Relaxed structures from a DFT study of Pd on S's site in free-standing monolayer 2H-WS2

They can include metastable forms and reference structures, such as a clean host or a free molecule. Learned potentials proposed many of the starting structures, and made any amorphous part.

A slab (PdS71W36), relaxed in rev-vdW-DF2:
108
Lattice="19.0394 0 0 -9.5197 16.4886 0 0 0 19" pbc="T T F"
S 0 1.832 7.746
S 3.177 1.841 7.756
S 6.348 1.836 7.796
S 9.52 1.834 7.804
S 12.692 1.835 7.797
S 15.862 1.841 7.757
S -1.596 4.579 7.757
S 1.596 4.58 7.757
S 4.763 4.582 7.795
S 7.934 4.581 7.806
S 11.105 4.581 7.806
S 14.276 4.582 7.796
S -3.177 7.328 7.797
S 0 7.332 7.788
S 3.177 7.328 7.796
S 6.348 7.329 7.806
S 9.52 7.328 7.81
S 12.692 7.329 7.806
S -4.762 10.075 7.804
S -1.588 10.077 7.799
S 1.588 10.077 7.799
S 4.762 10.075 7.804
S 7.933 10.075 7.806
S 11.106 10.075 7.806
S -6.349 12.821 7.796
S -3.173 12.823 7.799
S 0 12.824 7.8
S 3.174 12.823 7.799
S 6.349 12.821 7.796
S 9.52 12.821 7.795
S -7.938 15.565 7.756
S -4.757 15.571 7.787
S -1.585 15.574 7.798
S 1.585 15.574 7.799
S 4.757 15.571 7.787
S 7.939 15.565 7.756
W 0 0.015 9.31
W 3.157 0.009 9.34
W 15.882 0.009 9.341
W -1.574 2.74 9.311
W 1.574 2.741 9.311
W 0 5.478 9.341
W 6.342 0.003 9.368
W 9.52 0 9.376
W 12.697 0.002 9.369
W 4.75 2.747 9.363
W 7.93 2.748 9.379
W 11.11 2.747 9.379
W 14.289 2.747 9.364
W -3.167 5.489 9.364
W 3.167 5.489 9.364
W 6.344 5.495 9.379
W 9.52 5.495 9.384
W 12.695 5.495 9.379
W -4.758 8.242 9.379
W -1.587 8.24 9.369
W 1.587 8.24 9.369
W 4.758 8.242 9.379
W 7.932 8.245 9.384
W 11.107 8.245 9.384
W -6.348 10.995 9.379
W -3.173 10.992 9.376
W 0 10.991 9.374
W 3.174 10.992 9.376
W 6.348 10.995 9.379
W 9.52 10.995 9.378
W -7.937 13.75 9.363
W -4.764 13.743 9.368
W -1.588 13.741 9.374
W 1.588 13.741 9.374
W 4.764 13.743 9.369
W 7.937 13.749 9.363
S 3.118 1.829 10.913
S 6.332 1.831 10.946
S 12.708 1.831 10.946
S 15.922 1.828 10.914
S -1.556 4.533 10.914
S 1.556 4.533 10.913
S 4.749 4.574 10.945
S 14.29 4.574 10.945
S -3.165 7.316 10.946
S 0 7.306 10.932
S 3.165 7.316 10.946
S -1.585 10.071 10.948
S 1.586 10.071 10.948
S -6.353 12.838 10.946
S -3.178 12.828 10.948
S 0 12.825 10.948
S 3.178 12.829 10.948
S 6.353 12.838 10.946
S 9.52 12.837 10.944
S -7.958 15.623 10.913
S -4.779 15.584 10.931
S -1.592 15.575 10.948
S 1.592 15.574 10.948
S 4.779 15.583 10.932
S 7.959 15.622 10.913
S 9.52 1.831 10.953
S 7.929 4.578 10.956
S 11.11 4.578 10.956
S 6.343 7.326 10.956
S 9.52 7.328 10.959
S 12.697 7.326 10.956
S -4.759 10.077 10.953
S 4.759 10.077 10.953
S 7.933 10.081 10.956
S 11.106 10.081 10.956
Pd 0.001 1.83 11.254

A slab (PdS71W36, charge -1, net moment 1 μB), relaxed in rev-vdW-DF2:
108
Lattice="19.0394 0 0 -9.5197 16.4886 0 0 0 19" pbc="T T F"
S 0.001 1.841 7.766
S 3.206 1.831 7.753
S 6.359 1.831 7.801
S 9.52 1.832 7.812
S 12.682 1.83 7.803
S 15.836 1.829 7.755
S -1.594 4.578 7.77
S 1.599 4.588 7.763
S 4.771 4.585 7.801
S 7.939 4.583 7.816
S 11.105 4.582 7.817
S 14.273 4.582 7.805
S -3.177 7.326 7.81
S 0 7.326 7.801
S 3.179 7.331 7.806
S 6.352 7.335 7.819
S 9.521 7.334 7.825
S 12.691 7.332 7.822
S -4.763 10.077 7.821
S -1.589 10.074 7.814
S 1.587 10.074 7.812
S 4.763 10.078 7.819
S 7.936 10.083 7.825
S 11.105 10.083 7.826
S -6.351 12.829 7.815
S -3.173 12.819 7.813
S -0.002 12.818 7.813
S 3.17 12.819 7.811
S 6.348 12.827 7.813
S 9.519 12.832 7.817
S -7.939 15.577 7.778
S -4.751 15.566 7.796
S -1.583 15.567 7.808
S 1.581 15.567 7.808
S 4.746 15.564 7.794
S 7.933 15.572 7.775
W -0.013 0.029 9.341
W 1.621 2.732 9.301
W 17.422 2.715 9.312
W 3.175 0.015 9.353
W 6.349 -0.001 9.377
W 15.86 0.008 9.354
W 4.764 2.741 9.363
W 7.935 2.746 9.387
W 11.106 2.745 9.388
W 14.277 2.737 9.368
W -3.167 5.484 9.371
W 0.004 5.472 9.353
W 3.171 5.489 9.366
W 6.349 5.497 9.386
W 9.521 5.497 9.395
W 12.694 5.494 9.389
W -4.757 8.242 9.393
W -1.584 8.237 9.382
W 1.585 8.238 9.381
W 4.759 8.244 9.391
W 11.108 8.25 9.399
W 7.934 8.25 9.398
W -6.347 11 9.396
W -3.173 10.991 9.391
W -0.001 10.987 9.388
W 3.172 10.991 9.39
W 6.346 11 9.395
W 9.519 11.005 9.398
W -4.759 13.745 9.383
W -1.588 13.737 9.386
W 1.585 13.737 9.385
W 4.756 13.742 9.382
W -7.936 13.761 9.383
W 7.932 13.759 9.382
W -0.001 16.486 9.385
W 3.169 16.486 9.377
S 3.136 1.83 10.93
S 15.901 1.818 10.937
S -1.561 4.512 10.915
S 1.569 4.516 10.914
S 4.753 4.57 10.945
S 14.29 4.567 10.949
S 0.001 7.298 10.943
S -7.953 15.639 10.931
S -4.77 15.584 10.944
S 4.765 15.58 10.945
S 7.941 15.634 10.937
S 6.338 1.829 10.954
S 9.519 1.828 10.962
S 12.701 1.827 10.955
S 7.931 4.578 10.964
S 11.11 4.576 10.965
S -3.163 7.31 10.958
S 3.166 7.312 10.955
S 6.344 7.326 10.966
S 9.52 7.33 10.972
S 12.697 7.325 10.969
S -4.758 10.077 10.968
S -1.585 10.066 10.962
S 1.585 10.066 10.961
S 4.757 10.077 10.967
S 7.933 10.086 10.971
S 11.106 10.086 10.972
S -6.351 12.845 10.962
S -3.175 12.827 10.962
S -0.001 12.821 10.961
S 3.173 12.826 10.961
S 6.348 12.843 10.961
S 9.518 12.851 10.962
S -1.59 15.572 10.958
S 1.588 15.571 10.958
Pd 0.001 1.847 11.247

A slab (PdS71W36, charge -2, net moment 2 μB), relaxed in rev-vdW-DF2:
108
Lattice="19.0394 0 0 -9.5197 16.4886 0 0 0 19" pbc="T T F"
S 0 1.833 7.791
S 3.192 1.828 7.772
S 6.352 1.832 7.818
S 9.52 1.833 7.825
S 12.688 1.832 7.818
S 15.848 1.828 7.773
S -1.592 4.596 7.774
S 1.592 4.597 7.773
S 4.763 4.582 7.818
S 7.934 4.581 7.831
S 11.106 4.581 7.831
S 14.277 4.582 7.819
S -3.175 7.332 7.818
S 0 7.338 7.805
S 3.175 7.332 7.818
S 6.347 7.329 7.831
S 9.52 7.329 7.835
S 12.692 7.329 7.831
S -4.761 10.076 7.826
S -1.588 10.081 7.82
S 1.588 10.081 7.82
S 4.761 10.076 7.826
S 7.933 10.076 7.831
S 11.106 10.076 7.831
S -6.345 12.821 7.819
S -3.17 12.821 7.82
S 0 12.824 7.822
S 3.17 12.821 7.82
S 6.344 12.821 7.819
S 9.52 12.822 7.82
S -7.922 15.561 7.775
S -4.751 15.567 7.805
S -1.582 15.571 7.819
S 1.582 15.571 7.819
S 4.75 15.567 7.805
S 7.921 15.56 7.774
W 1.61 2.759 9.324
W 17.431 2.758 9.325
W 9.518 16.467 9.326
W 3.169 0.004 9.364
W 9.52 -0.001 9.397
W 15.87 0.003 9.364
W 4.751 2.737 9.38
W 7.934 2.746 9.4
W 11.105 2.746 9.4
W 14.289 2.738 9.38
W -3.159 5.493 9.38
W 0 5.489 9.364
W 3.159 5.493 9.38
W 6.342 5.493 9.398
W 9.52 5.494 9.406
W 12.698 5.493 9.398
W -4.758 8.246 9.401
W -1.582 8.247 9.388
W 1.582 8.247 9.388
W 4.758 8.246 9.4
W 7.931 8.246 9.407
W 11.109 8.246 9.407
W -6.344 10.993 9.401
W -3.172 10.993 9.397
W 0 10.991 9.394
W 3.172 10.993 9.397
W 6.344 10.993 9.401
W 9.52 10.999 9.399
W -4.755 13.743 9.388
W -1.588 13.741 9.394
W 1.588 13.741 9.394
W 4.755 13.743 9.389
W -7.929 13.755 9.381
W 7.929 13.755 9.381
W -3.173 16.483 9.388
W 3.173 16.483 9.388
S 3.123 1.826 10.94
S 15.917 1.825 10.94
S -1.555 4.537 10.939
S 1.556 4.537 10.938
S -7.954 15.622 10.939
S 7.953 15.621 10.94
S 6.333 1.826 10.964
S 9.52 1.829 10.974
S 12.706 1.826 10.964
S 4.742 4.57 10.955
S 7.927 4.577 10.975
S 11.113 4.577 10.975
S 14.298 4.569 10.955
S -3.161 7.319 10.964
S 0 7.313 10.952
S 3.162 7.319 10.964
S 6.341 7.325 10.975
S 9.52 7.329 10.979
S 12.699 7.325 10.975
S -4.757 10.078 10.974
S -1.585 10.073 10.968
S 1.585 10.073 10.968
S 4.757 10.078 10.974
S 7.933 10.084 10.975
S 11.106 10.084 10.975
S -6.349 12.84 10.965
S -3.175 12.827 10.968
S 0 12.824 10.967
S 3.175 12.827 10.969
S 6.348 12.839 10.965
S 9.52 12.846 10.956
S -4.772 15.58 10.952
S -1.59 15.573 10.968
S 1.589 15.573 10.968
S 4.772 15.58 10.952
Pd 0.001 1.834 11.228
